Relaxed structures from a DFT study of the aqueous equilibrium [Ru(OH)3(H2O)3] ⇌ [Ru(OH)4(H2O)2]⁻ + H⁺

They can include metastable forms and fragments. Learned potentials proposed many of the starting structures.

A dissolved species with 12 outer waters (28 H, 16 O and 1 Ru atoms, charge -1, quartet), relaxed in B3LYP-D4 in a continuum of water:
45
pbc="F F F"
Ru 0.228 0.584 0.972
O 0.873 -1.006 1.919
O -0.724 1.169 2.579
O 1.216 0.011 -0.634
O -0.572 2.045 -0.1
H 1.733 -0.814 -0.513
H -0.761 1.725 -1.007
H -1.487 1.753 2.412
H 0.563 -1.086 2.847
O -4.228 0.443 0.49
H -5.025 0.695 -0.001
H -3.79 1.299 0.724
O -1.088 -2.752 0.648
H -1.603 -2.152 0.052
H -0.451 -2.165 1.107
O -0.383 -0.694 4.466
H -0.659 0.056 3.876
H -1.158 -1.274 4.515
O -2.807 2.674 1.181
H -3.112 3.586 1.063
H -2 2.568 0.604
O -2.583 -1.17 -1.051
H -3.147 -0.553 -0.527
H -2.026 -0.599 -1.619
O 1.224 4.032 -0.534
H 0.518 3.36 -0.341
H 0.784 4.717 -1.059
O -0.717 0.385 -2.509
H -0.309 0.903 -3.238
H 0.048 0.113 -1.946
O 2.532 -2.363 0.275
H 1.995 -2.004 1.024
H 1.969 -3.071 -0.119
O 0.842 1.905 -4.263
H 1.473 2.003 -3.502
H 0.501 2.798 -4.422
O 2.457 2.01 -2.052
H 2.13 2.802 -1.569
H 2.068 1.256 -1.541
O 0.718 -4.163 -0.804
H -0.012 -3.715 -0.3
H 0.758 -5.063 -0.447
O 5.019 -3.261 0.998
H 4.105 -2.964 0.763
H 4.886 -4.023 1.582
